Relaxed structures from a DFT study of these cases:
- the reaction Ti* + H(Me2amd)(g) → Ti(Me2amd)* + H* (on O) (Me2amd = N,N'-dimethylacetamidinate) at a top Ti atom (originally bonded to 5 O) on bare anatase TiO2(101)
- a top Ti atom (originally bonded to 5 O) carrying 1 Me2amd (the surface has 1 H on its O atoms; Me2amd = N,N'-dimethylacetamidinate) on bare anatase TiO2(101)

They can include metastable forms and reference structures, such as a clean host or a free molecule. Learned potentials proposed many of the starting structures, and made any amorphous part.

A slab (C4H10N2O128Ti64), relaxed in r2SCAN+rVV10 with the first 48 atoms held:
208
Lattice="12.7285 0 0 -3.7716 12.1569 0 0 0 32.5" pbc="T T F"
O 11.499 0.903 6
O 6.255 2.423 6
O 1.01 3.942 6
O 8.494 5.462 6
O 3.249 6.982 6
O -1.995 8.501 6
O 5.488 10.021 6
O 0.244 11.54 6
O 8.688 0.63 6.66
O 3.443 2.15 6.66
O 10.927 3.67 6.66
O 5.682 5.189 6.66
O 0.438 6.709 6.66
O 7.922 8.229 6.66
O 2.677 9.748 6.66
O -2.568 11.268 6.66
Ti 2.732 0.33 6.878
Ti 10.216 1.849 6.878
Ti 4.971 3.369 6.878
Ti -0.273 4.889 6.878
Ti 7.211 6.408 6.878
Ti 1.966 7.928 6.878
Ti 9.45 9.448 6.878
Ti 4.205 10.967 6.878
Ti 12.449 0.203 7.408
O 1.151 1.494 7.402
Ti 7.205 1.722 7.408
O 8.635 3.014 7.402
Ti 1.96 3.242 7.408
O 3.39 4.533 7.402
Ti 9.444 4.762 7.408
O -1.854 6.053 7.402
Ti 4.199 6.281 7.408
O 5.63 7.573 7.402
Ti -1.045 7.801 7.408
O 0.385 9.092 7.402
Ti 6.439 9.32 7.408
O 7.869 10.612 7.402
Ti 1.194 10.84 7.408
O 2.624 12.132 7.402
O 10.98 1.286 8.378
O 5.735 2.806 8.378
O 0.491 4.326 8.378
O 7.974 5.845 8.378
O 2.73 7.365 8.378
O -2.515 8.884 8.378
O 4.969 10.404 8.378
O -0.276 11.924 8.378
O 2.302 2.991 9.448
O 9.788 4.505 9.448
O 4.538 6.028 9.449
O -0.698 7.549 9.448
O 6.777 9.074 9.445
O -3.708 12.112 9.45
O 7.552 1.463 9.464
O 1.545 10.585 9.463
Ti 11.381 0.987 10.321
Ti 6.157 2.492 10.319
Ti 0.894 4.026 10.321
Ti 8.377 5.541 10.32
Ti 3.133 7.066 10.321
Ti -2.106 8.592 10.321
Ti 5.369 10.114 10.317
Ti 0.141 11.622 10.309
O 4.703 1.221 10.384
O -0.55 2.746 10.378
O 6.939 4.26 10.381
O 1.691 5.786 10.378
O 9.179 7.303 10.376
O 3.93 8.826 10.382
O -1.307 10.346 10.381
O 6.17 11.862 10.386
O 2.376 0.595 10.923
O 9.857 2.11 10.945
O 4.612 3.632 10.924
O -0.634 5.153 10.935
O 6.851 6.67 10.913
O 1.61 8.192 10.945
O 9.094 9.714 10.916
Ti 8.436 0.818 11.041
Ti 3.188 2.342 10.986
Ti 10.667 3.861 10.989
Ti 5.422 5.371 10.983
Ti 0.178 6.899 10.988
Ti 7.671 8.412 10.969
Ti 2.431 9.928 11.026
O 3.849 11.228 10.952
Ti -2.821 11.464 10.986
O 12.233 0.356 11.845
O 1.747 3.399 11.842
O 9.232 4.913 11.842
O 3.991 6.445 11.845
O -1.249 7.964 11.842
O 6.22 9.477 11.845
O 6.997 1.879 11.855
O 0.985 10.995 11.852
O 5.759 5.138 12.947
O 7.998 8.171 12.915
O -2.494 11.214 12.949
O 8.766 0.559 13.003
O 3.517 2.097 12.951
O 11.006 3.604 12.959
O 0.521 6.652 12.957
O 2.764 9.69 13.007
Ti 12.564 0.114 13.805
Ti 7.358 1.606 13.819
Ti 2.081 3.148 13.807
Ti 9.57 4.659 13.812
Ti 4.318 6.187 13.804
O 10.398 6.408 13.845
Ti -0.908 7.717 13.811
Ti 6.552 9.25 13.776
Ti 1.329 10.754 13.771
O 5.899 0.342 13.868
O 0.649 1.86 13.865
O 8.147 3.368 13.874
O 2.893 4.9 13.865
O 5.126 7.946 13.903
O -0.095 9.46 13.877
O 7.364 10.978 13.891
O 11.062 1.224 14.445
O 5.812 2.751 14.411
O 0.571 4.264 14.426
O 8.061 5.781 14.392
O 2.81 7.302 14.437
Ti 8.874 7.527 14.411
O -2.426 8.827 14.385
O -0.199 11.871 14.409
Ti 4.38 1.47 14.472
Ti -0.872 2.982 14.486
Ti 6.613 4.487 14.464
Ti 1.365 6.02 14.482
O 5.063 10.33 14.502
Ti -1.627 10.593 14.469
Ti 3.637 9.032 14.594
Ti 5.864 12.09 14.624
O 2.958 2.504 15.344
O 5.202 5.537 15.338
O 7.475 8.563 15.286
O -3.044 11.627 15.34
O 8.177 0.992 15.386
O 10.448 4.028 15.356
O -0.043 7.066 15.354
O 2.174 10.156 15.382
O 4.773 1.181 16.419
O -0.473 2.701 16.433
O 7.016 4.221 16.41
O 1.76 5.731 16.427
O 9.269 7.258 16.37
O -1.254 10.283 16.416
O 3.877 8.755 16.532
O 6.232 11.876 16.513
Ti 7.801 8.379 17.24
Ti 2.471 9.905 17.26
Ti 8.572 0.746 17.411
O 1.859 0.976 17.378
Ti 3.285 2.255 17.381
O 9.348 2.51 17.412
Ti 10.783 3.791 17.401
O 4.103 4.002 17.37
Ti 5.516 5.293 17.363
O -1.133 5.531 17.399
Ti 0.29 6.823 17.4
O 6.338 7.058 17.366
O 1.077 8.58 17.399
O 8.595 10.091 17.377
Ti -2.736 11.384 17.368
O 3.336 11.603 17.462
O 6.217 9.493 17.688
Ti 5.534 0.638 17.923
Ti 0.288 2.136 17.927
Ti 7.764 3.662 17.914
Ti 2.535 5.176 17.918
Ti 9.991 6.708 17.902
Ti -0.501 9.739 17.923
O 7.043 1.859 18.146
O 9.299 4.887 18.149
O 4.066 6.374 18.142
Ti 4.932 8.195 18.067
O 1.022 10.966 18.131
O 12.311 0.314 18.165
O 1.821 3.351 18.159
O -1.198 7.909 18.161
Ti 7 11.214 18.171
O 8.699 7.662 18.728
O 4.233 1.565 18.8
O 11.732 3.082 18.813
O 6.477 4.621 18.788
O 1.257 6.131 18.807
O -1.786 10.688 18.798
O 9.453 0.114 18.877
O 3.375 9.194 18.903
H 3.599 9.746 19.659
N 5.717 8.336 19.993
N 7.164 10.198 20.01
H 4.134 7.08 20.505
C 6.733 9.045 20.511
H 8.011 12.032 20.525
H 5.713 6.319 20.703
H 9.132 10.679 20.689
C 5.161 7.258 20.821
C 8.09 10.988 20.828
H 7.387 7.405 21.728
C 7.428 8.49 21.732
H 8.472 8.792 21.735
H 5.132 7.529 21.878
H 7.834 10.949 21.888
H 6.97 8.845 22.659

A slab (C4H10N2O128Ti64), relaxed in r2SCAN+rVV10 with the first 48 atoms held:
208
Lattice="12.7285 0 0 -3.7716 12.1569 0 0 0 32.5" pbc="T T F"
O 11.499 0.903 6
O 6.255 2.423 6
O 1.01 3.942 6
O 8.494 5.462 6
O 3.249 6.982 6
O -1.995 8.501 6
O 5.488 10.021 6
O 0.244 11.54 6
O 8.688 0.63 6.66
O 3.443 2.15 6.66
O 10.927 3.67 6.66
O 5.682 5.189 6.66
O 0.438 6.709 6.66
O 7.922 8.229 6.66
O 2.677 9.748 6.66
O -2.568 11.268 6.66
Ti 2.732 0.33 6.878
Ti 10.216 1.849 6.878
Ti 4.971 3.369 6.878
Ti -0.273 4.889 6.878
Ti 7.211 6.408 6.878
Ti 1.966 7.928 6.878
Ti 9.45 9.448 6.878
Ti 4.205 10.967 6.878
Ti 12.449 0.203 7.408
O 1.151 1.494 7.402
Ti 7.205 1.722 7.408
O 8.635 3.014 7.402
Ti 1.96 3.242 7.408
O 3.39 4.533 7.402
Ti 9.444 4.762 7.408
O -1.854 6.053 7.402
Ti 4.199 6.281 7.408
O 5.63 7.573 7.402
Ti -1.045 7.801 7.408
O 0.385 9.092 7.402
Ti 6.439 9.32 7.408
O 7.869 10.612 7.402
Ti 1.194 10.84 7.408
O 2.624 12.132 7.402
O 10.98 1.286 8.378
O 5.735 2.806 8.378
O 0.491 4.326 8.378
O 7.974 5.845 8.378
O 2.73 7.365 8.378
O -2.515 8.884 8.378
O 4.969 10.404 8.378
O -0.276 11.924 8.378
O 7.549 1.466 9.448
O 2.299 2.989 9.45
O 9.792 4.51 9.448
O 4.538 6.033 9.443
O 6.781 9.072 9.448
O -3.709 12.108 9.448
O -0.693 7.547 9.464
O 1.541 10.581 9.466
Ti 11.385 0.987 10.321
Ti 6.136 2.501 10.321
Ti 0.896 4.028 10.322
Ti 8.382 5.551 10.32
Ti 3.129 7.076 10.315
Ti -2.097 8.581 10.31
Ti 5.37 10.107 10.32
Ti 0.148 11.607 10.319
O 4.699 1.22 10.382
O -0.548 2.747 10.378
O 6.94 4.262 10.375
O 1.692 5.787 10.384
O 9.183 7.305 10.38
O 3.93 8.824 10.386
O -1.308 10.338 10.384
O 6.169 11.864 10.378
O 2.371 0.592 10.924
O 9.857 2.114 10.938
O 4.611 3.629 10.913
O -0.629 5.153 10.944
O 6.854 6.674 10.913
O 9.093 9.712 10.922
O 3.847 11.229 10.943
Ti 8.429 0.823 10.988
Ti 3.181 2.329 10.985
Ti 10.669 3.861 10.987
Ti 5.431 5.372 10.966
Ti 0.192 6.89 11.028
O 1.611 8.19 10.954
Ti 7.669 8.424 10.983
Ti 2.426 9.937 11.046
Ti -2.822 11.459 10.985
O 12.239 0.359 11.842
O 6.992 1.871 11.842
O 1.751 3.406 11.847
O 9.239 4.92 11.842
O 3.985 6.439 11.842
O 6.223 9.475 11.844
O -1.256 7.954 11.853
O 0.982 10.994 11.857
O 3.518 2.096 12.948
O 5.76 5.131 12.913
O 7.993 8.173 12.945
O 8.764 0.562 12.96
O 11.017 3.618 12.958
O 0.524 6.653 13.006
O 2.759 9.687 13.004
O -2.493 11.211 12.952
Ti 12.575 0.107 13.807
Ti 7.33 1.616 13.812
Ti 2.082 3.151 13.806
O 8.156 3.366 13.845
Ti 9.577 4.674 13.808
Ti 4.316 6.215 13.77
Ti -0.91 7.706 13.776
Ti 6.554 9.234 13.802
Ti 1.347 10.716 13.822
O 5.908 0.324 13.879
O 0.654 1.863 13.865
O 2.889 4.908 13.897
O 10.39 6.417 13.873
O 5.131 7.939 13.894
O -0.111 9.451 13.874
O 7.37 10.979 13.864
O 11.061 1.226 14.416
O 5.82 2.738 14.389
Ti 6.631 4.485 14.411
O 8.061 5.784 14.384
O -2.44 8.828 14.407
O 5.054 10.343 14.449
O -0.2 11.864 14.411
Ti 4.373 1.442 14.462
Ti -0.87 2.98 14.48
O 0.579 4.261 14.464
O 2.824 7.3 14.469
Ti 8.86 7.551 14.462
Ti -1.632 10.581 14.474
Ti 5.848 12.102 14.485
Ti 1.408 5.998 14.596
Ti 3.629 9.05 14.631
O 2.965 2.498 15.339
O 5.23 5.521 15.287
O 7.449 8.593 15.336
O -3.049 11.62 15.345
O 8.212 0.991 15.357
O 10.443 4.021 15.355
O -0.08 7.088 15.387
O 2.158 10.095 15.391
O 4.774 1.18 16.406
O -0.5 2.664 16.427
O 7.024 4.214 16.371
O 9.227 7.24 16.408
O -1.237 10.285 16.423
O 6.252 11.825 16.434
O 1.706 5.79 16.517
O 3.987 8.824 16.512
Ti 5.563 5.348 17.238
Ti 0.238 6.84 17.266
Ti 8.537 0.741 17.401
O 1.862 0.957 17.368
Ti 3.27 2.253 17.362
O 9.357 2.485 17.416
Ti 10.766 3.777 17.388
O 4.083 4.028 17.375
O -1.179 5.532 17.389
O 6.356 7.053 17.367
Ti 7.753 8.348 17.359
Ti 2.561 9.853 17.416
O 8.582 10.096 17.375
Ti -2.716 11.363 17.383
O 3.332 11.625 17.399
O 1.112 8.521 17.507
O 3.982 6.464 17.713
Ti 5.518 0.614 17.908
Ti 0.294 2.129 17.914
Ti 7.742 3.663 17.904
Ti 9.978 6.699 17.914
Ti -0.478 9.732 17.929
Ti 7.01 11.258 17.929
O 7.054 1.842 18.146
O 1.819 3.327 18.132
Ti 2.708 5.169 18.084
O -1.23 7.916 18.115
O 1.03 10.963 18.132
O 12.315 0.31 18.174
O 9.283 4.864 18.157
Ti 4.771 8.186 18.185
O 6.308 9.434 18.161
O 6.455 4.624 18.727
O 9.486 0.031 18.813
O 4.232 1.576 18.784
O -0.947 3.142 18.808
O 8.696 7.649 18.791
O -1.769 10.671 18.803
O 1.003 5.943 18.906
O 3.471 9.269 18.876
H 0.386 5.27 19.227
N 3.519 5.298 19.993
N 4.926 7.191 20.013
H 1.992 3.957 20.472
C 4.503 6.036 20.523
H 5.699 9.06 20.523
H 3.599 3.298 20.741
C 2.993 4.207 20.821
H 6.852 7.744 20.756
C 5.798 8.024 20.849
H 5.178 4.437 21.782
C 5.179 5.523 21.772
H 6.21 5.863 21.807
H 2.904 4.496 21.869
H 5.502 7.999 21.899
H 4.674 5.871 22.677

A slab (C4H10N2O128Ti64), relaxed in r2SCAN+rVV10 with the first 48 atoms held:
208
Lattice="12.7285 0 0 -3.7716 12.1569 0 0 0 32.5" pbc="T T F"
O 11.499 0.903 6
O 6.255 2.423 6
O 1.01 3.942 6
O 8.494 5.462 6
O 3.249 6.982 6
O -1.995 8.501 6
O 5.488 10.021 6
O 0.244 11.54 6
O 8.688 0.63 6.66
O 3.443 2.15 6.66
O 10.927 3.67 6.66
O 5.682 5.189 6.66
O 0.438 6.709 6.66
O 7.922 8.229 6.66
O 2.677 9.748 6.66
O -2.568 11.268 6.66
Ti 2.732 0.33 6.878
Ti 10.216 1.849 6.878
Ti 4.971 3.369 6.878
Ti -0.273 4.889 6.878
Ti 7.211 6.408 6.878
Ti 1.966 7.928 6.878
Ti 9.45 9.448 6.878
Ti 4.205 10.967 6.878
Ti 12.449 0.203 7.408
O 1.151 1.494 7.402
Ti 7.205 1.722 7.408
O 8.635 3.014 7.402
Ti 1.96 3.242 7.408
O 3.39 4.533 7.402
Ti 9.444 4.762 7.408
O -1.854 6.053 7.402
Ti 4.199 6.281 7.408
O 5.63 7.573 7.402
Ti -1.045 7.801 7.408
O 0.385 9.092 7.402
Ti 6.439 9.32 7.408
O 7.869 10.612 7.402
Ti 1.194 10.84 7.408
O 2.624 12.132 7.402
O 10.98 1.286 8.378
O 5.735 2.806 8.378
O 0.491 4.326 8.378
O 7.974 5.845 8.378
O 2.73 7.365 8.378
O -2.515 8.884 8.378
O 4.969 10.404 8.378
O -0.276 11.924 8.378
O 7.55 1.466 9.45
O 2.299 2.99 9.449
O 4.537 6.033 9.445
O 6.779 9.071 9.448
O -3.708 12.11 9.445
O 9.792 4.509 9.45
O -0.694 7.547 9.465
O 1.543 10.581 9.466
Ti 11.388 0.992 10.32
Ti 6.127 2.508 10.31
Ti 0.895 4.034 10.32
Ti 8.384 5.552 10.322
Ti 3.125 7.073 10.315
Ti -2.085 8.572 10.318
Ti 5.368 10.1 10.321
Ti 0.149 11.605 10.319
O 4.701 1.221 10.381
O -0.548 2.749 10.378
O 6.94 4.261 10.376
O 1.692 5.787 10.385
O 9.182 7.303 10.382
O 3.93 8.823 10.386
O -1.306 10.339 10.383
O 6.168 11.865 10.375
O 2.373 0.593 10.922
O 9.858 2.114 10.942
O 4.612 3.629 10.911
O -0.63 5.153 10.944
O 6.854 6.673 10.915
O 9.091 9.713 10.917
O 3.848 11.228 10.946
Ti 8.437 0.816 10.979
Ti 3.177 2.328 10.983
Ti 10.669 3.863 10.99
Ti 5.432 5.377 10.97
Ti 0.186 6.894 11.049
O 1.611 8.19 10.954
Ti 7.674 8.427 10.981
Ti 2.425 9.934 11.047
Ti -2.822 11.453 10.977
O 12.239 0.359 11.839
O 6.991 1.872 11.843
O 1.75 3.405 11.844
O 9.237 4.917 11.845
O 3.984 6.44 11.843
O 6.223 9.476 11.845
O -1.257 7.956 11.857
O 0.986 10.996 11.857
O 3.518 2.101 12.946
O 5.756 5.13 12.918
O 7.997 8.175 12.942
O -2.494 11.208 12.942
O 8.765 0.564 12.964
O 11.016 3.62 12.964
O 0.525 6.651 13.002
O 2.76 9.683 13.007
Ti 12.59 0.122 13.8
Ti 7.299 1.637 13.762
Ti 2.082 3.167 13.801
O 8.152 3.362 13.85
Ti 9.579 4.672 13.815
Ti 4.299 6.204 13.771
Ti -0.879 7.686 13.821
Ti 6.549 9.214 13.801
Ti 1.351 10.714 13.824
O 5.908 0.33 13.876
O 0.654 1.866 13.86
O 2.893 4.904 13.895
O 10.394 6.409 13.881
O 5.126 7.94 13.89
O -0.101 9.451 13.88
O 7.367 10.982 13.863
O 11.066 1.229 14.418
O 5.816 2.739 14.391
Ti 6.631 4.497 14.419
O 8.061 5.784 14.38
O -2.436 8.828 14.407
O -0.202 11.864 14.394
Ti 4.359 1.44 14.461
Ti -0.869 2.986 14.488
O 0.575 4.263 14.452
O 2.821 7.298 14.478
Ti 8.874 7.552 14.456
O 5.062 10.341 14.471
Ti -1.629 10.573 14.457
Ti 5.877 12.084 14.457
Ti 1.39 6.009 14.64
Ti 3.628 9.046 14.638
O 2.955 2.494 15.339
O 5.228 5.527 15.292
O 7.443 8.575 15.332
O -3.038 11.631 15.334
O 8.194 0.99 15.365
O 10.432 4.003 15.366
O -0.059 7.085 15.388
O 2.179 10.124 15.395
O 4.749 1.157 16.404
O -0.478 2.683 16.44
O 7.027 4.218 16.371
O 9.238 7.238 16.402
O -1.236 10.297 16.414
O 6.27 11.874 16.437
O 1.714 5.734 16.512
O 3.977 8.806 16.517
Ti 8.454 0.8 17.243
Ti 5.498 5.303 17.244
O 8.563 10.108 17.315
O 1.85 0.963 17.387
Ti 3.292 2.301 17.357
Ti 10.782 3.78 17.41
O 4.108 3.997 17.366
O -1.16 5.517 17.406
Ti 0.313 6.784 17.415
O 6.346 7.045 17.376
Ti 7.731 8.298 17.353
Ti 2.564 9.832 17.422
Ti -2.676 11.389 17.37
O 3.341 11.625 17.434
O 9.365 2.448 17.463
O 1.118 8.555 17.473
O 3.979 6.441 17.74
Ti 7.099 11.202 17.845
Ti 5.484 0.599 17.91
Ti 0.294 2.137 17.934
Ti 7.743 3.691 17.906
Ti 10.009 6.704 17.904
Ti -0.473 9.713 17.911
O 7.038 1.847 18.081
O 9.289 4.867 18.142
O -1.216 7.917 18.131
O 1.027 10.959 18.148
O 12.288 0.299 18.182
O 1.822 3.336 18.161
Ti 2.582 5.197 18.198
Ti 4.766 8.128 18.189
O 6.321 9.434 18.159
O 6.451 4.613 18.736
O 4.238 1.586 18.788
O 11.746 3.085 18.822
O 8.706 7.643 18.778
O -1.774 10.666 18.786
O 1.144 6.101 18.878
O 3.514 9.292 18.884
O 5.627 12.057 18.886
H 5.005 11.428 19.278
N 3.549 5.294 20.037
N 4.963 7.177 20.036
H 1.969 4.029 20.54
H 5.811 9.019 20.519
C 4.543 6.018 20.552
H 3.554 3.285 20.764
H 6.915 7.668 20.75
C 2.993 4.22 20.866
C 5.872 7.983 20.855
H 5.201 4.411 21.808
C 5.236 5.497 21.787
H 6.277 5.806 21.794
H 2.939 4.502 21.918
H 5.59 7.976 21.909
H 4.766 5.869 22.702

A slab (C4H10N2O128Ti64), relaxed in r2SCAN+rVV10 with the first 48 atoms held:
208
Lattice="12.7285 0 0 -3.7716 12.1569 0 0 0 32.5" pbc="T T F"
O 11.499 0.903 6
O 6.255 2.423 6
O 1.01 3.942 6
O 8.494 5.462 6
O 3.249 6.982 6
O -1.995 8.501 6
O 5.488 10.021 6
O 0.244 11.54 6
O 8.688 0.63 6.66
O 3.443 2.15 6.66
O 10.927 3.67 6.66
O 5.682 5.189 6.66
O 0.438 6.709 6.66
O 7.922 8.229 6.66
O 2.677 9.748 6.66
O -2.568 11.268 6.66
Ti 2.732 0.33 6.878
Ti 10.216 1.849 6.878
Ti 4.971 3.369 6.878
Ti -0.273 4.889 6.878
Ti 7.211 6.408 6.878
Ti 1.966 7.928 6.878
Ti 9.45 9.448 6.878
Ti 4.205 10.967 6.878
Ti 12.449 0.203 7.408
O 1.151 1.494 7.402
Ti 7.205 1.722 7.408
O 8.635 3.014 7.402
Ti 1.96 3.242 7.408
O 3.39 4.533 7.402
Ti 9.444 4.762 7.408
O -1.854 6.053 7.402
Ti 4.199 6.281 7.408
O 5.63 7.573 7.402
Ti -1.045 7.801 7.408
O 0.385 9.092 7.402
Ti 6.439 9.32 7.408
O 7.869 10.612 7.402
Ti 1.194 10.84 7.408
O 2.624 12.132 7.402
O 10.98 1.286 8.378
O 5.735 2.806 8.378
O 0.491 4.326 8.378
O 7.974 5.845 8.378
O 2.73 7.365 8.378
O -2.515 8.884 8.378
O 4.969 10.404 8.378
O -0.276 11.924 8.378
O 7.549 1.466 9.45
O 2.303 2.991 9.446
O 9.787 4.508 9.447
O -0.698 7.55 9.448
O 6.781 9.07 9.45
O -3.708 12.108 9.447
O 4.541 6.03 9.451
O 1.543 10.583 9.469
Ti 11.386 0.985 10.323
Ti 6.136 2.502 10.322
Ti 0.899 4.026 10.322
Ti 8.376 5.544 10.321
Ti 3.133 7.072 10.32
Ti -2.102 8.594 10.322
Ti 5.358 10.11 10.307
Ti 0.168 11.599 10.317
O 4.703 1.22 10.38
O -0.547 2.744 10.379
O 6.938 4.263 10.379
O 1.695 5.784 10.381
O 9.177 7.305 10.376
O 3.936 8.821 10.392
O -1.305 10.341 10.381
O 6.17 11.86 10.381
O 2.372 0.595 10.923
O 9.857 2.111 10.933
O 4.614 3.63 10.924
O -0.631 5.153 10.928
O 6.853 6.672 10.927
O 1.611 8.189 10.942
O 9.095 9.712 10.924
O 3.849 11.228 10.939
Ti 8.429 0.824 10.99
Ti 3.182 2.326 10.981
Ti 10.67 3.86 10.982
Ti 5.424 5.373 10.984
Ti 0.179 6.898 10.986
Ti 7.679 8.415 10.974
Ti -2.812 11.468 10.981
Ti 2.429 9.928 11.08
O 12.242 0.354 11.843
O 6.994 1.875 11.845
O 1.752 3.393 11.842
O 9.236 4.919 11.842
O 3.991 6.441 11.849
O -1.253 7.957 11.843
O 6.22 9.473 11.846
O 0.985 10.997 11.863
O 3.529 2.09 12.946
O 11.009 3.613 12.948
O 5.762 5.13 12.948
O 8.004 8.175 12.948
O -2.484 11.207 12.948
O 8.764 0.563 12.959
O 0.521 6.65 12.954
O 2.764 9.685 13.007
Ti 6.518 9.243 13.745
Ti 12.584 0.098 13.806
Ti 7.327 1.616 13.814
Ti 2.098 3.139 13.805
Ti 9.571 4.655 13.806
Ti 4.321 6.202 13.796
Ti -0.896 7.723 13.811
Ti 1.391 10.701 13.834
O 5.916 0.324 13.878
O 0.671 1.844 13.876
O 8.149 3.371 13.859
O 2.904 4.894 13.873
O 10.389 6.414 13.867
O 5.141 7.933 13.903
O -0.09 9.451 13.874
O 7.375 10.966 13.873
O 11.068 1.226 14.384
O 5.823 2.737 14.417
O 0.574 4.256 14.393
O 8.067 5.781 14.413
Ti 8.891 7.527 14.436
O -2.42 8.824 14.412
O -0.193 11.863 14.405
Ti 4.374 1.436 14.467
Ti -0.86 2.976 14.465
Ti 6.622 4.489 14.458
Ti 1.376 6.013 14.472
O 2.82 7.29 14.46
O 5.064 10.338 14.47
Ti -1.608 10.595 14.469
Ti 5.857 12.102 14.48
Ti 3.651 9.021 14.732
O 2.977 2.489 15.342
O 10.451 4.008 15.345
O 5.225 5.545 15.341
O 7.429 8.561 15.334
O -3.039 11.601 15.347
O 8.206 0.977 15.357
O -0.027 7.078 15.352
O 2.189 10.105 15.416
O 4.78 1.129 16.415
O -0.471 2.68 16.416
O 7.023 4.213 16.402
O 1.705 5.668 16.407
O 9.26 7.278 16.419
O -1.197 10.29 16.419
O 6.303 11.903 16.411
O 3.988 8.752 16.54
Ti 7.632 8.413 17.2
Ti 5.5 5.306 17.327
Ti 8.545 0.732 17.388
O 1.885 0.944 17.37
Ti 3.323 2.216 17.382
O 9.356 2.496 17.409
Ti 10.769 3.747 17.383
O 4.113 3.967 17.374
O -1.181 5.543 17.356
Ti 0.319 6.821 17.384
O 8.616 10.069 17.401
Ti -2.679 11.349 17.387
O 3.389 11.57 17.439
O 6.359 7.039 17.517
O 1.147 8.525 17.462
Ti 2.667 9.769 17.452
Ti 5.547 0.56 17.91
Ti 0.307 2.12 17.911
Ti 7.746 3.659 17.916
Ti 2.525 5.128 17.885
Ti 10.063 6.665 17.855
O 6.267 9.501 17.916
Ti -0.42 9.736 17.915
Ti 7.038 11.281 17.897
O 3.994 6.359 17.974
O 7.067 1.817 18.125
O -1.189 7.898 18.139
O 12.354 0.301 18.172
O 1.837 3.302 18.163
O 9.294 4.885 18.153
O 1.082 10.923 18.168
Ti 4.914 8.064 18.581
O 9.518 0.038 18.798
O 4.275 1.526 18.795
O 11.746 3.079 18.788
O 6.453 4.583 18.778
O 1.235 6.069 18.787
O -1.728 10.652 18.8
O 8.686 7.64 18.85
O 3.524 9.172 18.964
H 8.033 7.391 19.523
H 7.715 9.918 20.139
H 4.032 4.961 20.276
N 4.736 6.913 20.337
N 6.206 8.486 20.272
H 2.797 6.184 20.684
C 6.821 9.709 20.738
H 6.143 10.569 20.682
C 3.844 5.897 20.819
C 5.429 7.752 21.07
H 7.17 9.617 21.77
H 4.009 5.673 21.875
C 5.338 7.936 22.549
H 4.909 8.918 22.763
H 4.716 7.18 23.019
H 6.331 7.91 23
